Relaxed point defects in Ge (P63/mmc)

Each is one defect in a periodic cell, named by the atoms that it adds and removes. Nearby atoms may have rearranged, and its site needn't be the most stable one. Unless it was free, the lattice is the bulk crystal's, which may come from another functional.

P in place of one Ge atom (Ge47P, charge -1), relaxed in r2SCAN:
48
Lattice="7.9916 0 -6.6029 -3.9958 6.9209 -6.6029 3.9958 6.9209 6.6029" pbc="T T T"
Ge 6.034 8.06 -9.558
Ge 4.028 4.611 -9.491
Ge 2.001 8.072 -9.457
Ge 5.959 8.136 -7.069
Ge 4.011 4.602 -7.013
Ge 1.978 8.091 -6.991
Ge -0.113 9.132 -6.254
Ge 3.916 2.266 -6.217
Ge -1.934 5.827 -6.226
Ge 2.003 5.755 -6.194
Ge 5.98 5.831 -6.22
Ge 7.968 9.218 -6.193
Ge 3.992 9.272 -6.204
Ge 6.074 12.708 -6.17
P 7.042 2.889 -5.76
Ge -1.958 5.732 -3.752
Ge 6.008 5.753 -3.755
Ge 0.019 9.225 -3.781
Ge 3.992 2.269 -3.74
Ge 7.97 2.327 -3.7
Ge 2.009 5.745 -3.714
Ge 4.018 9.229 -3.737
Ge 8.005 9.211 -3.706
Ge 6.016 12.688 -3.704
Ge 0.029 4.553 -2.881
Ge 4.025 4.584 -2.909
Ge 8.023 4.644 -2.868
Ge 2.016 8.069 -2.909
Ge 6.002 8.054 -2.898
Ge 10.058 8.102 -2.882
Ge 0.046 11.512 -2.876
Ge 4.015 11.535 -2.896
Ge 2.069 1.115 -2.791
Ge 4.027 4.545 -0.433
Ge -0.005 4.647 -0.393
Ge 8.036 4.681 -0.405
Ge 5.931 8.042 -0.435
Ge 1.977 8.066 -0.43
Ge 9.973 8.111 -0.394
Ge 0.079 11.534 -0.395
Ge 4.008 11.517 -0.422
Ge 1.694 1.255 -0.322
Ge 2.05 5.74 0.427
Ge 5.984 5.743 0.41
Ge 3.963 9.21 0.403
Ge 2.042 5.772 2.909
Ge 6.003 5.774 2.877
Ge 4.085 9.168 2.867

P in place of one Ge atom (Ge95P, charge +1), relaxed in r2SCAN:
96
Lattice="0 0 13.2057 11.9874 6.9209 0 0 13.8418 0" pbc="T T T"
P 0.006 2.307 0.411
Ge 3.99 2.334 0.43
Ge 2.02 5.751 0.431
Ge 6.007 5.774 0.422
Ge 0.006 9.219 0.425
Ge 4.001 9.234 0.42
Ge 8.007 9.251 0.431
Ge 1.973 12.689 0.433
Ge 5.991 12.695 0.425
Ge 9.979 12.664 0.43
Ge 7.997 16.149 0.424
Ge 10.017 19.609 0.429
Ge 0.002 2.309 2.855
Ge 4.015 2.319 2.892
Ge 2.019 5.777 2.893
Ge 6.002 5.77 2.889
Ge 0.005 9.23 2.892
Ge 4.003 9.232 2.888
Ge 7.985 9.238 2.894
Ge 2.002 12.679 2.895
Ge 5.999 12.692 2.892
Ge 9.984 12.696 2.892
Ge 7.998 16.152 2.892
Ge 9.997 19.598 2.891
Ge 3.995 4.616 3.73
Ge 7.983 4.611 3.723
Ge 1.993 8.08 3.721
Ge 5.982 8.071 3.722
Ge 9.969 8.064 3.689
Ge 3.993 11.531 3.722
Ge 7.983 11.536 3.73
Ge 11.984 11.548 3.686
Ge 2.005 14.991 3.685
Ge 5.993 14.992 3.724
Ge 9.982 14.998 3.723
Ge 11.981 18.451 3.731
Ge 1.989 1.158 6.167
Ge -0.001 4.605 6.168
Ge 3.993 4.617 6.198
Ge 7.989 4.612 6.193
Ge 1.994 8.074 6.191
Ge 5.991 8.077 6.193
Ge 9.991 8.078 6.171
Ge 3.99 11.536 6.192
Ge 7.986 11.534 6.197
Ge 5.991 14.996 6.194
Ge 9.985 14.995 6.193
Ge 11.984 18.455 6.199
Ge 0.005 2.308 6.999
Ge 3.996 2.308 7.016
Ge 1.997 5.767 7.02
Ge 6.001 5.771 7.023
Ge 9.994 5.774 7.018
Ge 0.003 9.228 7.023
Ge 4 9.23 7.026
Ge 8.001 9.228 7.023
Ge 2.001 12.698 7.021
Ge 5.996 12.691 7.023
Ge 9.999 12.685 7.015
Ge 7.996 16.15 7.031
Ge 0.006 2.309 9.466
Ge 4 2.311 9.493
Ge 2.003 5.768 9.497
Ge 6.004 5.773 9.49
Ge 9.997 5.774 9.495
Ge 0.007 9.227 9.49
Ge 4.002 9.232 9.496
Ge 8.002 9.23 9.5
Ge 2.001 12.696 9.498
Ge 5.998 12.694 9.491
Ge 10 12.687 9.493
Ge 8 16.151 9.501
Ge 1.978 1.165 10.323
Ge 3.995 4.615 10.317
Ge 7.988 4.616 10.325
Ge 1.992 8.072 10.323
Ge 5.99 8.073 10.325
Ge 10.002 8.082 10.326
Ge 3.989 11.538 10.323
Ge 7.985 11.537 10.317
Ge 11.983 11.514 10.323
Ge 5.985 14.995 10.325
Ge 9.988 14.989 10.326
Ge 11.98 18.451 10.318
Ge 1.971 1.168 12.806
Ge 0.001 4.585 12.807
Ge 4.006 4.623 12.783
Ge 7.997 4.625 12.792
Ge 1.99 8.062 12.789
Ge 6.006 8.076 12.792
Ge 10.011 8.088 12.809
Ge 7.974 11.54 12.783
Ge 3.98 11.553 12.789
Ge 5.975 14.997 12.791
Ge 9.993 14.977 12.792
Ge 11.983 18.439 12.785

P in place of one Ge atom (Ge47P, charge -1), relaxed in HSE06:
48
Lattice="7.9916 0 -6.6029 -3.9958 6.9209 -6.6029 3.9958 6.9209 6.6029" pbc="T T T"
Ge 6.037 8.066 -9.566
Ge 4.024 4.606 -9.49
Ge 2.002 8.072 -9.461
Ge 5.961 8.136 -7.075
Ge 4.019 4.593 -7.011
Ge 1.977 8.088 -6.994
Ge -0.117 9.128 -6.258
Ge 3.923 2.26 -6.213
Ge -1.93 5.838 -6.228
Ge 2.013 5.754 -6.192
Ge 5.985 5.83 -6.225
Ge 7.971 9.22 -6.194
Ge 3.991 9.271 -6.208
Ge 6.074 12.71 -6.171
P 7.031 2.89 -5.755
Ge -1.967 5.734 -3.751
Ge 6.008 5.75 -3.761
Ge 0.026 9.229 -3.784
Ge 3.995 2.273 -3.738
Ge 7.97 2.326 -3.705
Ge 2.006 5.743 -3.71
Ge 4.02 9.222 -3.739
Ge 8.005 9.208 -3.708
Ge 6.015 12.687 -3.704
Ge 0.021 4.556 -2.88
Ge 4.025 4.589 -2.91
Ge 8.02 4.643 -2.872
Ge 6.003 8.049 -2.899
Ge 2.017 8.067 -2.908
Ge 10.058 8.104 -2.882
Ge 0.041 11.516 -2.875
Ge 4.016 11.528 -2.898
Ge 2.069 1.117 -2.78
Ge 4.027 4.543 -0.432
Ge -0.005 4.636 -0.391
Ge 8.037 4.68 -0.407
Ge 5.929 8.044 -0.437
Ge 1.977 8.061 -0.428
Ge 9.978 8.112 -0.395
Ge 0.083 11.538 -0.394
Ge 4.014 11.521 -0.423
Ge 1.673 1.272 -0.309
Ge 2.048 5.734 0.429
Ge 5.985 5.746 0.413
Ge 3.962 9.211 0.405
Ge 2.037 5.775 2.911
Ge 6.004 5.774 2.883
Ge 4.089 9.171 2.871
